Relaxed structures from a DFT study of Cu on Ta's site at the 1/2⟨111⟩ edge dislocation in Ta (Im-3m)

They can include metastable forms and reference structures, such as a clean host or a free molecule. Learned potentials proposed many of the starting structures, and made any amorphous part.

The defect in the dipole's cell (CuTa413), relaxed in PBEsol with the first 232 atoms held:
414
Lattice="32.7401 0 0 0.522 27.8847 -2.6796 0 0 8.0389" pbc="T T T"
Ta 25.494 17.116 -1.394
Ta 26.711 21.93 -1.378
Ta 26.803 26.438 -1.357
Ta 23.833 26.528 -1.364
Ta 3.021 26.77 -1.357
Ta 28.187 17.083 -1.33
Ta 30.885 17.22 -1.304
Ta 0.838 17.426 -1.303
Ta 29.965 21.97 -1.281
Ta 33.022 22.151 -1.322
Ta 29.767 26.477 -1.339
Ta 32.755 26.607 -1.344
Ta 24.707 19.549 -0.19
Ta 6.184 5.792 -0.051
Ta 9.29 5.956 -0.074
Ta 5.526 10.532 -0.064
Ta 27.271 0.84 -0.009
Ta 24.329 0.877 -0.025
Ta 30.217 0.892 0.003
Ta 0.45 1.016 0.001
Ta 21.366 0.99 -0.026
Ta 3.452 1.175 -0.011
Ta 24.4 5.441 -0.013
Ta 27.278 5.415 -0.011
Ta 30.16 5.448 -0.01
Ta 0.31 5.53 -0.017
Ta 21.514 5.519 -0.007
Ta 3.221 5.647 -0.031
Ta 18.609 5.633 0.006
Ta 15.654 5.775 0.022
Ta 24.496 10.09 -0.008
Ta 27.282 10.057 -0.012
Ta 30.071 10.093 -0.016
Ta 21.73 10.191 0.004
Ta 32.836 10.195 -0.029
Ta 2.827 10.346 -0.049
Ta 18.999 10.337 0.022
Ta 27.287 14.749 -0.013
Ta 24.538 14.805 -0.042
Ta 30.036 14.803 0.017
Ta 32.749 14.962 0.012
Ta 27.296 19.495 -0.019
Ta 25.784 24.198 -0.024
Ta 28.8 24.193 -0.001
Ta 31.823 24.31 0.005
Ta 2.1 24.481 -0.013
Ta 12.561 5.95 0.053
Ta 32.509 19.768 0.077
Ta 29.882 19.544 0.167
Ta 7.46 8.271 1.176
Ta 10.058 8.4 1.231
Ta 26.304 3.124 1.326
Ta 29.222 3.143 1.336
Ta 23.382 3.18 1.318
Ta 32.152 3.226 1.341
Ta 20.44 3.291 1.316
Ta 2.375 3.358 1.334
Ta 17.459 3.445 1.331
Ta 5.379 3.523 1.317
Ta 14.437 3.62 1.349
Ta 8.407 3.675 1.308
Ta 11.422 3.705 1.332
Ta 26.337 7.727 1.329
Ta 29.168 7.74 1.324
Ta 23.509 7.775 1.338
Ta 31.992 7.807 1.313
Ta 2.052 7.918 1.29
Ta 4.8 8.064 1.252
Ta 26.363 12.407 1.323
Ta 29.122 12.422 1.332
Ta 23.611 12.481 1.321
Ta 31.87 12.525 1.331
Ta 1.853 12.686 1.319
Ta 26.391 17.084 1.301
Ta 24.613 21.978 1.26
Ta 27.791 26.436 1.332
Ta 24.826 26.488 1.315
Ta 30.761 26.514 1.341
Ta 1.018 26.662 1.331
Ta 20.7 7.869 1.353
Ta 17.931 8 1.388
Ta 15.235 8.176 1.435
Ta 29.084 17.113 1.366
Ta 31.781 17.29 1.379
Ta 1.737 17.488 1.371
Ta 27.856 21.93 1.352
Ta 31.011 22.037 1.38
Ta 1.268 22.199 1.351
Ta 12.629 8.385 1.503
Ta 25.575 19.501 2.494
Ta 4.202 5.692 2.644
Ta 7.202 5.856 2.614
Ta 10.363 5.958 2.646
Ta 1.011 10.242 2.645
Ta 3.728 10.404 2.624
Ta 6.424 10.602 2.617
Ta 25.45 14.774 2.645
Ta 23.775 24.265 2.647
Ta 28.251 0.848 2.677
Ta 22.357 0.944 2.652
Ta 25.311 0.855 2.658
Ta 31.204 0.927 2.684
Ta 1.449 1.067 2.677
Ta 4.454 1.229 2.664
Ta 25.359 5.426 2.667
Ta 28.238 5.42 2.67
Ta 22.477 5.488 2.669
Ta 31.122 5.47 2.668
Ta 1.277 5.566 2.659
Ta 19.581 5.592 2.681
Ta 16.645 5.724 2.694
Ta 13.601 5.907 2.734
Ta 25.423 10.071 2.669
Ta 28.213 10.061 2.667
Ta 30.996 10.12 2.661
Ta 22.649 10.151 2.679
Ta 19.905 10.285 2.695
Ta 28.207 14.755 2.678
Ta 30.944 14.846 2.698
Ta 0.909 15.026 2.688
Ta 0.666 19.828 2.743
Ta 26.79 24.183 2.664
Ta 29.805 24.215 2.688
Ta 32.833 24.369 2.678
Ta 28.145 19.488 2.77
Ta 30.743 19.623 2.818
Ta 8.321 8.349 3.827
Ta 5.696 8.124 3.917
Ta 25.653 21.937 3.944
Ta 27.276 3.122 4.009
Ta 21.424 3.248 3.995
Ta 24.357 3.154 4
Ta 30.196 3.165 4.017
Ta 0.395 3.265 4.02
Ta 3.371 3.411 4.008
Ta 18.457 3.39 4.005
Ta 6.389 3.582 3.99
Ta 15.448 3.561 4.022
Ta 9.412 3.696 3.997
Ta 12.428 3.689 4.02
Ta 27.281 7.724 4.008
Ta 0.189 7.84 3.988
Ta 21.633 7.833 4.026
Ta 24.45 7.754 4.015
Ta 30.111 7.757 4.001
Ta 2.975 7.963 3.957
Ta 10.906 8.393 4.021
Ta 24.526 12.447 4
Ta 27.283 12.402 4.006
Ta 30.04 12.447 4.013
Ta 21.789 12.573 4.006
Ta 32.78 12.575 4.008
Ta 2.755 12.745 3.994
Ta 27.288 17.072 4.005
Ta 24.593 17.164 3.961
Ta 32.027 22.1 4.046
Ta 28.777 26.449 4.018
Ta 25.816 26.456 3.996
Ta 22.84 26.574 3.997
Ta 31.755 26.557 4.019
Ta 2.019 26.716 4.007
Ta 18.849 7.953 4.055
Ta 16.126 8.109 4.093
Ta 29.986 17.161 4.052
Ta 32.679 17.36 4.059
Ta 28.924 21.933 4.071
Ta 13.497 8.335 4.184
Ta 26.445 19.487 5.234
Ta 26.291 0.843 5.343
Ta 23.344 0.906 5.332
Ta 20.37 1.039 5.337
Ta 26.318 5.417 5.347
Ta 29.198 5.43 5.35
Ta 23.439 5.462 5.347
Ta 32.085 5.498 5.346
Ta 2.246 5.605 5.333
Ta 5.189 5.74 5.317
Ta 8.249 5.922 5.276
Ta 26.352 10.06 5.348
Ta 29.143 10.073 5.346
Ta 31.918 10.155 5.336
Ta 1.921 10.292 5.318
Ta 4.627 10.466 5.299
Ta 23.631 14.848 5.316
Ta 26.367 14.756 5.335
Ta 24.78 24.224 5.327
Ta 29.233 0.866 5.36
Ta 32.195 0.968 5.363
Ta 2.45 1.121 5.352
Ta 20.549 5.554 5.356
Ta 17.63 5.677 5.368
Ta 14.644 5.837 5.394
Ta 11.507 5.959 5.377
Ta 23.571 10.117 5.355
Ta 20.815 10.236 5.369
Ta 29.124 14.773 5.369
Ta 31.848 14.901 5.376
Ta 1.809 15.088 5.364
Ta 27.793 24.181 5.35
Ta 30.811 24.254 5.37
Ta 1.099 24.425 5.352
Ta 29.014 19.499 5.517
Ta 31.619 19.701 5.46
Ta 9.189 8.391 6.52
Ta 3.892 8.011 6.624
Ta 6.586 8.191 6.572
Ta 25.331 3.135 6.682
Ta 28.249 3.129 6.692
Ta 22.405 3.211 6.675
Ta 31.172 3.193 6.699
Ta 1.382 3.31 6.697
Ta 19.451 3.338 6.679
Ta 4.373 3.466 6.682
Ta 16.456 3.501 6.696
Ta 7.401 3.637 6.664
Ta 10.419 3.708 6.684
Ta 13.432 3.663 6.708
Ta 25.393 7.737 6.691
Ta 28.225 7.728 6.686
Ta 22.569 7.802 6.701
Ta 31.052 7.78 6.677
Ta 1.123 7.877 6.66
Ta 19.771 7.909 6.722
Ta 25.444 12.422 6.681
Ta 28.203 12.407 6.689
Ta 22.698 12.524 6.682
Ta 30.956 12.482 6.692
Ta 0.948 12.629 6.683
Ta 3.656 12.804 6.67
Ta 17.023 8.051 6.76
Ta 14.357 8.252 6.83
Ta 11.758 8.401 6.805
Ta 22.8 17.295 -1.403
Ta 20.101 17.491 -1.395
Ta 17.375 17.659 -1.382
Ta 11.866 17.846 -1.358
Ta 14.638 17.77 -1.357
Ta 23.567 22.046 -1.4
Ta 20.571 22.207 -1.375
Ta 17.646 22.323 -1.366
Ta 9.027 22.448 -1.35
Ta 11.9 22.45 -1.356
Ta 20.837 26.681 -1.353
Ta 6.018 26.92 -1.369
Ta 8.981 27.016 -1.367
Ta 3.548 17.6 -1.321
Ta 6.295 17.737 -1.336
Ta 9.079 17.821 -1.345
Ta 3.227 22.285 -1.336
Ta 6.132 22.39 -1.346
Ta 14.771 22.426 -1.347
Ta 17.839 26.843 -1.341
Ta 11.921 27.039 -1.349
Ta 14.866 26.973 -1.335
Ta 8.22 10.732 -0.056
Ta 22.076 19.775 -0.101
Ta 19.35 19.932 -0.063
Ta 16.563 20.051 -0.052
Ta 18.371 1.146 -0.013
Ta 6.458 1.332 -0.025
Ta 15.37 1.308 -0.002
Ta 9.435 1.436 -0.023
Ta 12.394 1.428 0
Ta 16.3 10.522 0.037
Ta 13.612 10.723 0.034
Ta 10.918 10.82 -0.007
Ta 21.823 14.966 -0.039
Ta 2.712 15.147 0.002
Ta 19.123 15.148 -0.027
Ta 5.428 15.319 -0.01
Ta 16.416 15.313 -0.007
Ta 8.168 15.447 -0.017
Ta 10.926 15.496 -0.009
Ta 13.673 15.456 -0.009
Ta 2.494 19.928 0.039
Ta 5.287 20.05 0.013
Ta 8.113 20.13 -0.007
Ta 13.746 20.135 -0.03
Ta 10.927 20.162 0.002
Ta 22.76 24.322 -0.027
Ta 19.751 24.493 -0.008
Ta 5.079 24.623 -0.024
Ta 16.787 24.64 0.008
Ta 8.02 24.718 -0.024
Ta 13.843 24.716 -0.01
Ta 10.94 24.752 -0.015
Ta 20.882 12.627 1.331
Ta 18.175 12.802 1.344
Ta 4.557 12.867 1.307
Ta 7.265 13.048 1.299
Ta 10.002 13.138 1.316
Ta 23.694 17.224 1.279
Ta 21.001 17.431 1.28
Ta 18.291 17.603 1.296
Ta 7.221 17.772 1.34
Ta 10.012 17.84 1.331
Ta 12.785 17.83 1.326
Ta 15.541 17.75 1.315
Ta 21.559 22.159 1.3
Ta 4.198 22.323 1.338
Ta 18.617 22.29 1.312
Ta 7.099 22.416 1.332
Ta 12.85 22.445 1.329
Ta 15.712 22.387 1.328
Ta 9.991 22.455 1.326
Ta 21.838 26.625 1.323
Ta 4.025 26.823 1.319
Ta 18.835 26.788 1.335
Ta 15.849 26.937 1.347
Ta 7.012 26.959 1.312
Ta 9.963 27.035 1.316
Ta 12.899 27.023 1.338
Ta 15.476 12.987 1.358
Ta 12.756 13.125 1.35
Ta 4.459 17.651 1.353
Ta 9.123 10.779 2.63
Ta 22.725 14.903 2.638
Ta 20.024 15.09 2.648
Ta 22.967 19.709 2.558
Ta 20.266 19.885 2.603
Ta 17.49 20.014 2.646
Ta 14.698 20.109 2.644
Ta 19.371 1.094 2.663
Ta 16.37 1.256 2.675
Ta 7.45 1.375 2.653
Ta 10.42 1.45 2.665
Ta 13.385 1.396 2.68
Ta 17.198 10.457 2.713
Ta 14.509 10.663 2.715
Ta 11.815 10.805 2.696
Ta 3.616 15.207 2.678
Ta 17.319 15.264 2.666
Ta 6.339 15.368 2.667
Ta 14.592 15.414 2.672
Ta 9.084 15.466 2.66
Ta 11.85 15.497 2.677
Ta 3.418 19.971 2.708
Ta 6.223 20.082 2.687
Ta 9.049 20.147 2.694
Ta 11.881 20.16 2.677
Ta 20.748 24.438 2.665
Ta 3.1 24.531 2.663
Ta 17.765 24.588 2.682
Ta 6.062 24.662 2.655
Ta 8.987 24.747 2.653
Ta 11.915 24.744 2.675
Ta 14.82 24.696 2.68
Ta 19.077 12.741 4.02
Ta 5.457 12.931 3.984
Ta 16.376 12.927 4.034
Ta 8.172 13.088 3.981
Ta 10.92 13.145 4.009
Ta 13.665 13.09 4.038
Ta 21.901 17.365 3.957
Ta 2.64 17.547 4.046
Ta 19.2 17.55 3.969
Ta 5.377 17.695 4.027
Ta 16.46 17.702 3.988
Ta 8.152 17.804 4.021
Ta 10.924 17.832 4.007
Ta 13.7 17.815 4.011
Ta 22.554 22.109 3.972
Ta 2.252 22.242 4.028
Ta 19.59 22.25 3.986
Ta 5.169 22.359 4.014
Ta 8.064 22.432 4.013
Ta 13.802 22.428 4.015
Ta 16.677 22.357 4.001
Ta 10.932 22.471 4.005
Ta 19.837 26.735 4.011
Ta 5.023 26.874 3.994
Ta 16.842 26.889 4.026
Ta 7.995 26.995 3.994
Ta 10.94 27.04 4.004
Ta 13.88 27.005 4.023
Ta 23.843 19.631 5.202
Ta 5.457 1.283 5.338
Ta 8.446 1.41 5.334
Ta 7.321 10.673 5.3
Ta 10.02 10.809 5.327
Ta 20.923 15.029 5.325
Ta 18.22 15.209 5.337
Ta 7.256 15.413 5.345
Ta 15.5 15.374 5.349
Ta 10.013 15.495 5.35
Ta 21.176 19.834 5.271
Ta 18.42 19.974 5.31
Cu 12.809 20.144 5.342
Ta 15.611 20.085 5.323
Ta 21.752 24.382 5.338
Ta 4.093 24.579 5.338
Ta 7.046 24.692 5.336
Ta 9.975 24.742 5.344
Ta 17.373 1.202 5.351
Ta 11.408 1.447 5.354
Ta 14.378 1.355 5.36
Ta 18.096 10.396 5.388
Ta 15.403 10.592 5.397
Ta 12.712 10.774 5.389
Ta 4.521 15.264 5.353
Ta 12.763 15.479 5.354
Ta 1.577 19.88 5.411
Ta 4.352 20.013 5.378
Ta 7.168 20.108 5.361
Ta 10.005 20.158 5.36
Ta 18.751 24.543 5.356
Ta 12.878 24.732 5.353
Ta 15.79 24.659 5.358
Ta 19.979 12.683 6.694
Ta 17.278 12.859 6.706
Ta 6.359 12.993 6.659
Ta 14.575 13.044 6.717
Ta 9.086 13.123 6.665
Ta 11.84 13.141 6.698

The defect in the perfect supercell (CuTa215), relaxed in PBEsol with the first 40 atoms held:
216
Lattice="22.7373 0 0 11.3687 20.8855 4.0194 0 0 8.0389" pbc="T T T"
Ta 14.211 0 0
Ta 15.158 0 2.68
Ta 15.158 9.283 2.68
Ta 9.474 13.924 2.68
Ta 12.316 13.924 2.68
Ta 15.158 13.924 2.68
Ta 18 13.924 2.68
Ta 14.211 2.321 4.019
Ta 14.211 6.962 4.019
Ta 14.211 11.603 4.019
Ta 22.737 16.244 4.019
Ta 25.58 16.244 4.019
Ta 28.422 16.244 4.019
Ta 13.263 0 5.359
Ta 13.263 9.283 5.359
Ta 10.421 13.924 5.359
Ta 13.263 13.924 5.359
Ta 16.106 13.924 5.359
Ta 18.948 13.924 5.359
Ta 24.632 18.565 5.359
Ta 27.474 18.565 5.359
Ta 12.316 11.603 6.699
Ta 15.158 11.603 6.699
Ta 20.843 16.244 6.699
Ta 23.685 16.244 6.699
Ta 26.527 16.244 6.699
Ta 29.369 16.244 6.699
Ta 14.211 9.283 8.039
Ta 11.369 13.924 8.039
Ta 14.211 13.924 8.039
Ta 17.053 13.924 8.039
Ta 25.58 18.565 8.039
Ta 13.263 11.603 9.379
Ta 16.106 11.603 9.379
Ta 21.79 16.244 9.379
Ta 24.632 16.244 9.379
Ta 27.474 16.244 9.379
Ta 30.316 16.244 9.379
Ta 23.685 18.565 10.719
Ta 26.527 18.565 10.719
Ta 0.009 0.016 0.002
Ta 17.056 0.002 0.001
Ta 19.902 0.006 0.002
Ta 1.907 2.335 1.336
Ta 4.741 2.317 1.346
Ta 7.566 2.328 1.335
Ta 10.414 2.321 1.338
Ta 13.264 2.322 1.338
Ta 16.108 2.321 1.341
Ta 18.955 2.325 1.343
Ta 21.807 2.331 1.342
Ta 4.739 6.959 1.342
Ta 13.264 6.961 1.339
Ta 16.108 6.961 1.341
Ta 18.955 6.96 1.343
Ta 21.806 6.954 1.341
Ta 0.951 0.01 2.68
Ta 3.782 0.019 2.676
Ta 6.636 -0.002 2.688
Ta 9.471 0.002 2.679
Ta 12.313 0.001 2.679
Ta 18.004 0.003 2.68
Ta 20.848 0.006 2.679
Ta 3.784 4.639 2.673
Ta 6.622 4.64 2.66
Ta 9.467 4.641 2.677
Ta 12.314 4.641 2.677
Ta 15.16 4.641 2.68
Ta 18.009 4.643 2.683
Ta 20.86 4.641 2.676
Ta 23.689 4.64 2.687
Ta 6.635 9.284 2.685
Ta 9.471 9.28 2.679
Ta 12.313 9.281 2.679
Ta 18.004 9.281 2.68
Ta 20.847 9.279 2.678
Ta 23.691 9.269 2.678
Ta 26.522 9.264 2.675
Ta 20.843 13.924 2.679
Ta 23.686 13.921 2.681
Ta 26.526 13.92 2.68
Ta 29.368 13.921 2.68
Ta 2.842 2.335 4.021
Ta 5.666 2.335 4.023
Ta 8.516 2.323 4.017
Ta 11.365 2.322 4.018
Ta 17.057 2.322 4.021
Ta 19.906 2.325 4.022
Ta 22.754 2.335 4.019
Ta 5.667 6.947 4.02
Ta 22.755 6.948 4.016
Ta 25.579 6.947 4.018
Ta 8.516 6.958 4.017
Ta 11.365 6.96 4.018
Ta 17.056 6.96 4.021
Ta 19.906 6.96 4.022
Ta 8.522 11.6 4.018
Ta 11.367 11.603 4.02
Ta 17.054 11.603 4.018
Ta 19.898 11.6 4.02
Ta 22.739 11.598 4.017
Ta 25.579 11.592 4.019
Ta 28.418 11.598 4.021
Ta 11.369 16.247 4.019
Ta 14.211 16.247 4.019
Ta 17.051 16.247 4.02
Ta 19.894 16.247 4.02
Ta 31.264 16.246 4.019
Ta 1.899 0.018 5.364
Ta 4.731 0.013 5.361
Ta 7.575 0.004 5.361
Ta 10.418 0.002 5.359
Ta 16.108 0.002 5.36
Ta 18.95 0.002 5.36
Ta 21.787 -0.001 5.354
Ta 4.733 4.643 5.352
Ta 7.561 4.641 5.363
Ta 10.412 4.64 5.356
Ta 13.262 4.641 5.359
Ta 16.107 4.642 5.361
Ta 18.955 4.642 5.362
Ta 21.8 4.642 5.379
Ta 24.638 4.643 5.366
Ta 7.574 9.276 5.361
Ta 10.417 9.28 5.359
Ta 16.108 9.281 5.36
Ta 18.95 9.28 5.359
Ta 21.786 9.284 5.351
Ta 24.64 9.263 5.363
Ta 27.471 9.273 5.359
Ta 7.58 13.924 5.36
Ta 21.792 13.921 5.359
Ta 24.633 13.921 5.36
Ta 27.475 13.92 5.358
Ta 10.424 18.571 5.358
Ta 13.265 18.572 5.357
Ta 16.104 18.572 5.36
Ta 18.946 18.567 5.36
Ta 21.789 18.566 5.359
Ta 30.318 18.566 5.36
Ta 3.779 2.341 6.708
Ta 6.615 2.328 6.698
Ta 9.467 2.323 6.696
Ta 12.314 2.321 6.698
Ta 15.158 2.322 6.699
Ta 18.008 2.322 6.7
Ta 20.858 2.331 6.706
Ta 23.683 2.323 6.697
Ta 26.515 6.947 6.703
Ta 6.614 6.952 6.697
Ta 9.467 6.958 6.696
Ta 12.314 6.962 6.698
Ta 15.158 6.961 6.7
Ta 18.008 6.962 6.701
Ta 20.856 6.954 6.704
Ta 23.681 6.965 6.692
Ta 6.629 11.597 6.7
Ta 9.473 11.602 6.698
Ta 18.002 11.602 6.699
Ta 20.845 11.601 6.698
Ta 23.686 11.596 6.699
Ta 26.526 11.595 6.701
Ta 9.473 16.244 6.699
Ta 12.316 16.248 6.7
Ta 15.158 16.247 6.698
Ta 17.999 16.247 6.7
Ta 2.842 0.018 8.039
Ta 5.673 0.014 8.037
Ta 8.522 0.005 8.038
Ta 11.366 0.001 8.038
Cu 2.842 4.641 8.039
Ta 5.661 4.638 8.033
Ta 8.516 4.64 8.039
Ta 11.363 4.641 8.035
Ta 14.211 4.641 8.039
Ta 17.059 4.642 8.042
Ta 19.906 4.642 8.039
Ta 22.76 4.645 8.045
Ta 5.675 9.267 8.037
Ta 8.52 9.277 8.037
Ta 11.366 9.28 8.038
Ta 17.055 9.281 8.04
Ta 19.9 9.278 8.039
Ta 22.748 9.268 8.04
Ta 25.58 9.264 8.039
Ta 8.526 13.922 8.04
Ta 19.896 13.921 8.038
Ta 22.739 13.921 8.039
Ta 25.58 13.921 8.039
Ta 28.422 13.921 8.039
Ta 11.373 18.57 8.037
Ta 14.211 18.576 8.039
Ta 17.051 18.57 8.042
Ta 19.893 18.568 8.038
Ta 22.737 18.564 8.04
Ta 28.423 18.565 8.038
Ta 31.268 18.568 8.04
Ta 24.643 6.942 9.37
Ta 7.564 6.952 9.372
Ta 10.413 6.96 9.377
Ta 7.578 11.601 9.377
Ta 10.42 11.602 9.379
Ta 18.95 11.602 9.379
Ta 21.793 11.597 9.375
Ta 24.634 11.595 9.377
Ta 27.474 11.595 9.379
Ta 10.423 16.247 9.378
Ta 13.264 16.248 9.379
Ta 16.104 16.247 9.377
Ta 18.948 16.244 9.379
Ta 12.317 18.572 10.718
Ta 15.156 18.573 10.72
Ta 17.997 18.571 10.722
Ta 20.841 18.566 10.718
Ta 29.37 18.566 10.719
Ta 32.212 18.567 10.72
